Relaxed structures from a DFT study of the reaction N2H4 → NHNH2* + H* (dissociative adsorption) on bare Mo(110)

They can include metastable forms and reference structures, such as a clean host or a free molecule. Learned potentials proposed many of the starting structures, and made any amorphous part.

A slab (H4Mo64N2), relaxed in r2SCAN+rVV10 with the first 32 atoms held:
70
Lattice="10.8912 0 0 -3.6304 10.2683 0 0 0 22.5" pbc="T T F"
Mo 0.908 1.284 6
Mo 3.63 1.284 6
Mo 6.353 1.284 6
Mo 9.076 1.284 6
Mo 0 3.851 6
Mo 2.723 3.851 6
Mo 5.446 3.851 6
Mo 8.168 3.851 6
Mo -0.908 6.418 6
Mo 1.815 6.418 6
Mo 4.538 6.418 6
Mo 7.261 6.418 6
Mo -1.815 8.985 6
Mo 0.908 8.985 6
Mo 3.63 8.985 6
Mo 6.353 8.985 6
Mo 0 0 8.223
Mo 2.723 0 8.223
Mo 5.446 0 8.223
Mo 8.168 0 8.223
Mo -0.908 2.567 8.223
Mo 1.815 2.567 8.223
Mo 4.538 2.567 8.223
Mo 7.261 2.567 8.223
Mo -1.815 5.134 8.223
Mo 0.908 5.134 8.223
Mo 3.63 5.134 8.223
Mo 6.353 5.134 8.223
Mo -2.723 7.701 8.223
Mo 0 7.701 8.223
Mo 2.723 7.701 8.223
Mo 5.446 7.701 8.223
Mo 3.631 1.271 10.443
Mo 8.173 3.849 10.444
Mo -0.004 3.852 10.444
Mo 4.537 6.431 10.444
Mo 0.906 1.282 10.454
Mo 6.34 1.291 10.454
Mo 9.075 1.281 10.45
Mo 2.737 3.845 10.461
Mo 5.432 3.857 10.461
Mo -0.907 6.42 10.451
Mo 1.828 6.411 10.454
Mo 7.263 6.419 10.454
Mo -1.814 8.985 10.456
Mo 0.908 8.983 10.453
Mo 3.63 8.987 10.452
Mo 6.352 8.984 10.457
Mo 6.385 5.158 12.549
Mo 5.438 0.01 12.588
Mo 8.163 0 12.59
Mo 1.783 2.544 12.55
Mo 7.282 2.578 12.577
Mo 9.976 2.569 12.594
Mo -1.807 5.131 12.594
Mo 0.887 5.123 12.576
Mo -2.722 7.707 12.592
Mo 0.005 7.701 12.591
Mo 2.73 7.691 12.586
Mo 5.45 7.712 12.593
Mo -0.912 10.258 12.593
Mo 7.261 10.264 12.593
Mo 4.556 2.549 12.67
Mo 3.611 5.151 12.671
N 4.397 3.191 14.87
N 3.772 4.509 14.871
H 5.382 3.318 15.105
H 2.788 4.382 15.107
H 3.963 2.578 15.558
H 4.206 5.122 15.559

A slab (H4Mo64N2), relaxed in r2SCAN+rVV10 with the first 32 atoms held:
70
Lattice="10.8912 0 0 -3.6304 10.2683 0 0 0 22.5" pbc="T T F"
Mo 0.908 1.284 6
Mo 3.63 1.284 6
Mo 6.353 1.284 6
Mo 9.076 1.284 6
Mo 0 3.851 6
Mo 2.723 3.851 6
Mo 5.446 3.851 6
Mo 8.168 3.851 6
Mo -0.908 6.418 6
Mo 1.815 6.418 6
Mo 4.538 6.418 6
Mo 7.261 6.418 6
Mo -1.815 8.985 6
Mo 0.908 8.985 6
Mo 3.63 8.985 6
Mo 6.353 8.985 6
Mo 0 0 8.223
Mo 2.723 0 8.223
Mo 5.446 0 8.223
Mo 8.168 0 8.223
Mo -0.908 2.567 8.223
Mo 1.815 2.567 8.223
Mo 4.538 2.567 8.223
Mo 7.261 2.567 8.223
Mo -1.815 5.134 8.223
Mo 0.908 5.134 8.223
Mo 3.63 5.134 8.223
Mo 6.353 5.134 8.223
Mo -2.723 7.701 8.223
Mo 0 7.701 8.223
Mo 2.723 7.701 8.223
Mo 5.446 7.701 8.223
Mo 0.902 1.28 10.441
Mo 6.358 1.279 10.444
Mo 8.168 3.851 10.449
Mo -0.913 6.422 10.444
Mo 4.544 6.422 10.441
Mo 0.908 8.985 10.447
Mo 3.616 1.283 10.455
Mo 9.074 1.282 10.456
Mo 0.005 3.838 10.455
Mo 2.723 3.851 10.457
Mo 5.441 3.864 10.455
Mo 1.83 6.418 10.455
Mo 7.263 6.42 10.456
Mo -1.817 8.983 10.456
Mo 3.632 8.986 10.456
Mo 6.353 8.985 10.459
Mo 4.593 2.534 12.535
Mo 0.852 5.167 12.535
Mo 0.001 0.004 12.594
Mo 2.727 0.006 12.579
Mo 8.17 0 12.588
Mo -0.898 2.57 12.585
Mo 7.271 2.564 12.598
Mo 6.343 5.131 12.586
Mo 9.064 5.136 12.597
Mo -0.001 7.704 12.598
Mo 2.718 7.696 12.578
Mo 5.444 7.698 12.594
Mo 8.167 7.701 12.588
Mo 1.817 10.267 12.597
Mo 1.827 2.616 12.688
Mo 3.619 5.086 12.687
N 2.43 3.179 14.878
N 3.016 4.523 14.877
H 3.184 2.522 15.086
H 2.261 5.18 15.084
H 1.729 3.098 15.616
H 3.717 4.604 15.616

A slab (H4Mo64N2), relaxed in r2SCAN+rVV10 with the first 32 atoms held:
70
Lattice="10.8912 0 0 -3.6304 10.2683 0 0 0 22.5" pbc="T T F"
Mo 0.908 1.284 6
Mo 3.63 1.284 6
Mo 6.353 1.284 6
Mo 9.076 1.284 6
Mo 0 3.851 6
Mo 2.723 3.851 6
Mo 5.446 3.851 6
Mo 8.168 3.851 6
Mo -0.908 6.418 6
Mo 1.815 6.418 6
Mo 4.538 6.418 6
Mo 7.261 6.418 6
Mo -1.815 8.985 6
Mo 0.908 8.985 6
Mo 3.63 8.985 6
Mo 6.353 8.985 6
Mo 0 0 8.223
Mo 2.723 0 8.223
Mo 5.446 0 8.223
Mo 8.168 0 8.223
Mo -0.908 2.567 8.223
Mo 1.815 2.567 8.223
Mo 4.538 2.567 8.223
Mo 7.261 2.567 8.223
Mo -1.815 5.134 8.223
Mo 0.908 5.134 8.223
Mo 3.63 5.134 8.223
Mo 6.353 5.134 8.223
Mo -2.723 7.701 8.223
Mo 0 7.701 8.223
Mo 2.723 7.701 8.223
Mo 5.446 7.701 8.223
Mo 6.353 1.282 10.447
Mo 2.724 3.852 10.45
Mo 8.17 3.855 10.444
Mo 0.908 1.281 10.45
Mo 3.628 1.284 10.452
Mo 9.059 1.295 10.462
Mo 5.462 3.839 10.46
Mo 0.004 3.85 10.454
Mo -0.908 6.415 10.455
Mo 1.817 6.418 10.455
Mo 4.538 6.416 10.453
Mo 7.261 6.42 10.453
Mo -1.816 8.984 10.454
Mo 0.909 8.986 10.454
Mo 3.633 8.98 10.457
Mo 6.352 8.986 10.452
Mo 0.004 0 12.589
Mo 2.716 0.001 12.591
Mo -0.891 2.579 12.561
Mo 1.817 2.567 12.589
Mo 4.531 2.557 12.573
Mo -1.807 5.145 12.581
Mo 0.913 5.137 12.59
Mo 3.632 5.137 12.589
Mo 6.36 5.135 12.577
Mo 0.001 7.701 12.59
Mo 2.723 7.7 12.595
Mo 5.45 7.698 12.589
Mo 8.165 7.703 12.593
Mo 1.797 10.253 12.571
Mo 4.541 10.256 12.579
Mo 7.255 2.573 12.715
N 7.377 2.421 14.976
H 8.66 0.918 15.23
H 7.101 0.467 15.265
H 8.023 3.122 15.331
H 6.471 2.675 15.364
N 7.751 1.168 15.633

A slab (H4Mo64N2), relaxed in r2SCAN+rVV10 with the first 32 atoms held:
70
Lattice="10.8912 0 0 -3.6304 10.2683 0 0 0 22.5" pbc="T T F"
Mo 0.908 1.284 6
Mo 3.63 1.284 6
Mo 6.353 1.284 6
Mo 9.076 1.284 6
Mo 0 3.851 6
Mo 2.723 3.851 6
Mo 5.446 3.851 6
Mo 8.168 3.851 6
Mo -0.908 6.418 6
Mo 1.815 6.418 6
Mo 4.538 6.418 6
Mo 7.261 6.418 6
Mo -1.815 8.985 6
Mo 0.908 8.985 6
Mo 3.63 8.985 6
Mo 6.353 8.985 6
Mo 0 0 8.223
Mo 2.723 0 8.223
Mo 5.446 0 8.223
Mo 8.168 0 8.223
Mo -0.908 2.567 8.223
Mo 1.815 2.567 8.223
Mo 4.538 2.567 8.223
Mo 7.261 2.567 8.223
Mo -1.815 5.134 8.223
Mo 0.908 5.134 8.223
Mo 3.63 5.134 8.223
Mo 6.353 5.134 8.223
Mo -2.723 7.701 8.223
Mo 0 7.701 8.223
Mo 2.723 7.701 8.223
Mo 5.446 7.701 8.223
Mo 0.904 1.286 10.444
Mo 9.079 1.28 10.443
Mo 5.442 3.861 10.448
Mo 0.911 8.974 10.448
Mo 3.644 1.278 10.462
Mo 6.341 1.289 10.462
Mo 2.733 3.844 10.452
Mo 0 3.852 10.451
Mo 8.172 3.852 10.451
Mo -0.906 6.42 10.455
Mo 1.815 6.417 10.452
Mo 4.537 6.419 10.452
Mo 7.26 6.415 10.456
Mo -1.817 8.983 10.453
Mo 3.619 8.992 10.453
Mo 6.352 8.983 10.451
Mo 7.305 2.594 12.538
Mo -0.95 10.241 12.538
Mo 8.174 0.013 12.588
Mo 10.876 0.004 12.591
Mo -0.895 2.563 12.592
Mo 1.809 2.557 12.587
Mo -1.817 5.147 12.596
Mo 0.914 5.13 12.588
Mo 3.64 5.126 12.59
Mo 6.361 5.141 12.592
Mo -0.008 7.692 12.591
Mo 2.713 7.711 12.59
Mo 5.44 7.704 12.586
Mo 8.17 7.689 12.596
Mo 4.488 2.594 12.674
Mo 1.863 10.243 12.677
N 5.051 0.562 14.85
N 4.926 2.015 14.847
H 4.135 0.178 15.078
H 5.841 2.401 15.076
H 4.255 2.329 15.549
H 5.718 0.253 15.556

A slab (H4Mo64N2), relaxed in r2SCAN+rVV10 with the first 32 atoms held:
70
Lattice="10.8912 0 0 -3.6304 10.2683 0 0 0 22.5" pbc="T T F"
Mo 0.908 1.284 6
Mo 3.63 1.284 6
Mo 6.353 1.284 6
Mo 9.076 1.284 6
Mo 0 3.851 6
Mo 2.723 3.851 6
Mo 5.446 3.851 6
Mo 8.168 3.851 6
Mo -0.908 6.418 6
Mo 1.815 6.418 6
Mo 4.538 6.418 6
Mo 7.261 6.418 6
Mo -1.815 8.985 6
Mo 0.908 8.985 6
Mo 3.63 8.985 6
Mo 6.353 8.985 6
Mo 0 0 8.223
Mo 2.723 0 8.223
Mo 5.446 0 8.223
Mo 8.168 0 8.223
Mo -0.908 2.567 8.223
Mo 1.815 2.567 8.223
Mo 4.538 2.567 8.223
Mo 7.261 2.567 8.223
Mo -1.815 5.134 8.223
Mo 0.908 5.134 8.223
Mo 3.63 5.134 8.223
Mo 6.353 5.134 8.223
Mo -2.723 7.701 8.223
Mo 0 7.701 8.223
Mo 2.723 7.701 8.223
Mo 5.446 7.701 8.223
Mo 2.718 3.846 10.446
Mo -0.003 3.854 10.449
Mo 8.185 3.855 10.442
Mo 1.81 6.417 10.449
Mo 4.535 6.417 10.442
Mo 0.904 8.967 10.436
Mo 3.626 8.986 10.445
Mo 6.358 8.984 10.445
Mo 0.907 1.29 10.452
Mo 3.639 1.276 10.471
Mo 6.347 1.289 10.48
Mo 9.075 1.296 10.452
Mo 5.462 3.848 10.458
Mo -0.909 6.418 10.458
Mo 7.261 6.423 10.458
Mo -1.814 8.981 10.451
Mo 10.885 0.006 12.585
Mo 1.809 2.576 12.6
Mo 9.96 2.567 12.591
Mo 0.915 5.131 12.581
Mo 3.639 5.134 12.579
Mo 9.069 5.118 12.591
Mo 6.358 5.165 12.562
Mo -2.703 7.705 12.584
Mo -0.008 7.7 12.591
Mo 2.727 7.714 12.584
Mo 5.439 7.706 12.59
Mo 4.594 10.245 12.572
Mo -0.899 10.254 12.59
Mo 7.248 2.515 12.676
Mo 4.532 2.65 12.673
Mo 1.884 10.206 12.651
H 3.078 1.652 13.711
N 5.838 2.219 14.327
N 5.65 0.836 14.735
H 5.819 2.833 15.14
H 6.449 0.502 15.271
H 4.804 0.748 15.298

A slab (H4Mo64N2), relaxed in r2SCAN+rVV10 with the first 32 atoms held:
70
Lattice="10.8912 0 0 -3.6304 10.2683 0 0 0 22.5" pbc="T T F"
Mo 0.908 1.284 6
Mo 3.63 1.284 6
Mo 6.353 1.284 6
Mo 9.076 1.284 6
Mo 0 3.851 6
Mo 2.723 3.851 6
Mo 5.446 3.851 6
Mo 8.168 3.851 6
Mo -0.908 6.418 6
Mo 1.815 6.418 6
Mo 4.538 6.418 6
Mo 7.261 6.418 6
Mo -1.815 8.985 6
Mo 0.908 8.985 6
Mo 3.63 8.985 6
Mo 6.353 8.985 6
Mo 0 0 8.223
Mo 2.723 0 8.223
Mo 5.446 0 8.223
Mo 8.168 0 8.223
Mo -0.908 2.567 8.223
Mo 1.815 2.567 8.223
Mo 4.538 2.567 8.223
Mo 7.261 2.567 8.223
Mo -1.815 5.134 8.223
Mo 0.908 5.134 8.223
Mo 3.63 5.134 8.223
Mo 6.353 5.134 8.223
Mo -2.723 7.701 8.223
Mo 0 7.701 8.223
Mo 2.723 7.701 8.223
Mo 5.446 7.701 8.223
Mo 3.632 1.265 10.446
Mo 9.079 1.281 10.444
Mo -0.004 3.857 10.437
Mo 8.163 3.857 10.446
Mo -0.907 6.42 10.449
Mo 1.818 6.418 10.443
Mo 7.276 6.429 10.433
Mo 3.629 8.981 10.448
Mo 0.903 1.284 10.459
Mo 6.345 1.28 10.456
Mo 2.728 3.841 10.468
Mo 5.442 3.854 10.478
Mo 4.548 6.412 10.467
Mo -1.813 8.981 10.455
Mo 0.908 8.981 10.452
Mo 6.353 8.983 10.456
Mo 5.47 0.003 12.583
Mo 7.296 2.526 12.572
Mo 1.759 2.558 12.572
Mo 9.972 2.571 12.59
Mo 0.911 5.121 12.585
Mo 3.549 5.136 12.646
Mo 6.406 5.114 12.647
Mo 9.06 5.127 12.578
Mo -2.708 7.723 12.58
Mo 0.011 7.7 12.583
Mo 2.743 7.683 12.595
Mo 5.442 7.706 12.574
Mo -0.873 10.262 12.613
Mo 4.546 10.265 12.597
Mo 7.258 10.263 12.584
Mo 4.591 2.593 12.703
H 3.067 1.653 13.68
N 4.396 4.073 14.315
N 5.635 4.699 14.737
H 3.803 3.879 15.121
H 6.21 4.051 15.275
H 5.44 5.53 15.295

A slab (H4Mo64N2), relaxed in r2SCAN+rVV10 with the first 32 atoms held:
70
Lattice="10.8912 0 0 -3.6304 10.2683 0 0 0 22.5" pbc="T T F"
Mo 0.908 1.284 6
Mo 3.63 1.284 6
Mo 6.353 1.284 6
Mo 9.076 1.284 6
Mo 0 3.851 6
Mo 2.723 3.851 6
Mo 5.446 3.851 6
Mo 8.168 3.851 6
Mo -0.908 6.418 6
Mo 1.815 6.418 6
Mo 4.538 6.418 6
Mo 7.261 6.418 6
Mo -1.815 8.985 6
Mo 0.908 8.985 6
Mo 3.63 8.985 6
Mo 6.353 8.985 6
Mo 0 0 8.223
Mo 2.723 0 8.223
Mo 5.446 0 8.223
Mo 8.168 0 8.223
Mo -0.908 2.567 8.223
Mo 1.815 2.567 8.223
Mo 4.538 2.567 8.223
Mo 7.261 2.567 8.223
Mo -1.815 5.134 8.223
Mo 0.908 5.134 8.223
Mo 3.63 5.134 8.223
Mo 6.353 5.134 8.223
Mo -2.723 7.701 8.223
Mo 0 7.701 8.223
Mo 2.723 7.701 8.223
Mo 5.446 7.701 8.223
Mo 6.357 1.277 10.437
Mo 9.081 1.277 10.446
Mo 2.721 3.869 10.446
Mo 8.166 3.852 10.444
Mo -0.906 6.421 10.448
Mo 0.904 8.984 10.443
Mo 3.63 8.982 10.449
Mo 6.338 8.973 10.433
Mo 0.911 1.28 10.478
Mo 3.625 1.293 10.468
Mo 0.009 3.854 10.456
Mo 5.45 3.85 10.459
Mo 1.814 6.422 10.452
Mo 4.535 6.421 10.455
Mo 7.261 6.419 10.456
Mo -1.826 8.991 10.468
Mo 5.442 0.014 12.585
Mo 8.185 0.007 12.578
Mo 10.837 0.021 12.647
Mo 4.595 2.577 12.573
Mo 7.272 2.563 12.59
Mo 9.949 2.608 12.572
Mo 0.883 5.132 12.583
Mo 3.596 5.14 12.612
Mo 6.356 5.14 12.584
Mo 9.068 5.137 12.597
Mo -2.719 7.697 12.574
Mo -0.02 7.719 12.595
Mo 2.712 7.702 12.583
Mo 5.43 7.679 12.581
Mo -0.826 10.267 12.647
Mo 1.762 2.541 12.703
H 3.286 3.482 13.679
N 1.958 1.061 14.316
N 0.718 0.435 14.737
H 2.55 1.256 15.121
H 0.143 1.082 15.275
H -2.717 9.873 15.294

A slab (H4Mo64N2), relaxed in r2SCAN+rVV10 with the first 32 atoms held:
70
Lattice="10.8912 0 0 -3.6304 10.2683 0 0 0 22.5" pbc="T T F"
Mo 0.908 1.284 6
Mo 3.63 1.284 6
Mo 6.353 1.284 6
Mo 9.076 1.284 6
Mo 0 3.851 6
Mo 2.723 3.851 6
Mo 5.446 3.851 6
Mo 8.168 3.851 6
Mo -0.908 6.418 6
Mo 1.815 6.418 6
Mo 4.538 6.418 6
Mo 7.261 6.418 6
Mo -1.815 8.985 6
Mo 0.908 8.985 6
Mo 3.63 8.985 6
Mo 6.353 8.985 6
Mo 0 0 8.223
Mo 2.723 0 8.223
Mo 5.446 0 8.223
Mo 8.168 0 8.223
Mo -0.908 2.567 8.223
Mo 1.815 2.567 8.223
Mo 4.538 2.567 8.223
Mo 7.261 2.567 8.223
Mo -1.815 5.134 8.223
Mo 0.908 5.134 8.223
Mo 3.63 5.134 8.223
Mo 6.353 5.134 8.223
Mo -2.723 7.701 8.223
Mo 0 7.701 8.223
Mo 2.723 7.701 8.223
Mo 5.446 7.701 8.223
Mo 3.635 1.288 10.446
Mo 6.354 1.281 10.448
Mo 9.059 1.279 10.442
Mo -0.904 6.416 10.444
Mo 1.819 6.435 10.436
Mo 7.256 6.42 10.445
Mo -1.813 8.987 10.442
Mo 0.911 8.985 10.449
Mo 0.891 1.288 10.458
Mo 0.006 3.846 10.479
Mo 5.446 3.846 10.452
Mo 8.169 3.838 10.453
Mo 2.713 3.858 10.471
Mo 4.535 6.422 10.45
Mo 3.631 8.986 10.459
Mo 6.353 8.98 10.457
Mo 2.712 -0.001 12.58
Mo 5.438 0.004 12.58
Mo 8.174 0.016 12.592
Mo 4.544 2.557 12.599
Mo 7.283 2.568 12.591
Mo 3.621 5.149 12.589
Mo 6.358 5.129 12.583
Mo 9.02 5.158 12.572
Mo -2.719 7.696 12.59
Mo -0.004 7.689 12.584
Mo 2.73 7.702 12.591
Mo 5.425 7.699 12.583
Mo 7.255 10.238 12.56
Mo 1.82 2.487 12.672
Mo -0.896 2.619 12.675
Mo 0.839 5.197 12.652
H 3.276 3.482 13.71
N 0.515 2.917 14.327
N 0.701 4.299 14.735
H 0.529 2.303 15.139
H 1.548 4.39 15.298
H -0.098 4.632 15.272
